Relaxed surfaces of Rb3Ag3P2 (R-3m)

Miller indices refer to the conventional cell with roughly a = 6.1 Å, c = 21.1 Å. A slab's termination, or an adsorbate's site, needn't be the most stable one. Unless it was free, the lattice is the bulk crystal's, which may come from another functional.

A (0001) slab (12 Ag, 8 P and 12 Rb atoms), relaxed in r2SCAN+rVV10:
32
Lattice="6.0543 0 0 0 10.4863 0 0 0 29.9539" pbc="T T F"
Rb 0 10.462 8.526
Rb 0 6.718 9.297
Rb 3.027 2.055 9.374
P 3.027 8.881 9.662
P 0 3.38 9.806
Ag 3.027 7.048 11.345
Ag 1.507 4.37 11.474
Ag 4.547 4.37 11.474
Ag 1.536 9.609 11.485
Ag 4.518 9.609 11.485
Ag 0 1.718 11.578
P 3.027 5.34 13.118
P 0 10.403 13.229
Rb 3.027 1.76 13.395
Rb 0 6.981 13.423
Rb 0 3.515 14.998
Rb 3.027 8.719 14.956
Rb 3.027 5.253 16.531
Rb 0 10.474 16.559
P 3.027 1.831 16.725
P 0 6.894 16.836
Ag 3.027 0.03 18.375
Ag 1.491 2.625 18.469
Ag 4.563 2.625 18.469
Ag 1.52 7.864 18.48
Ag 4.534 7.864 18.48
Ag 0 5.186 18.609
P 3.027 8.854 20.148
P 0 3.353 20.292
Rb 0 10.179 20.58
Rb 3.027 5.516 20.657
Rb 3.027 1.772 21.427

A (0001) slab (6 Ag, 4 P and 6 Rb atoms), relaxed in r2SCAN+rVV10 with the first 8 atoms held:
16
Lattice="6.0543 0 0 -3.0271 5.2431 0 0 0 28.3956" pbc="T T F"
Ag 0 1.748 11.463
Ag -1.514 4.369 11.463
Ag 1.514 4.369 11.463
P 0 0 13.18
Rb 3.027 1.748 13.419
Rb 0 3.495 14.977
Rb 0 0 16.535
P 3.027 1.748 16.774
Rb 0 0 8.229
Rb 3.027 1.748 9.584
P 0 3.495 9.697
Ag 3.027 0 18.495
Ag -1.513 2.622 18.495
Ag 1.513 2.622 18.495
P 0 3.495 20.165
Rb 0 0 20.852
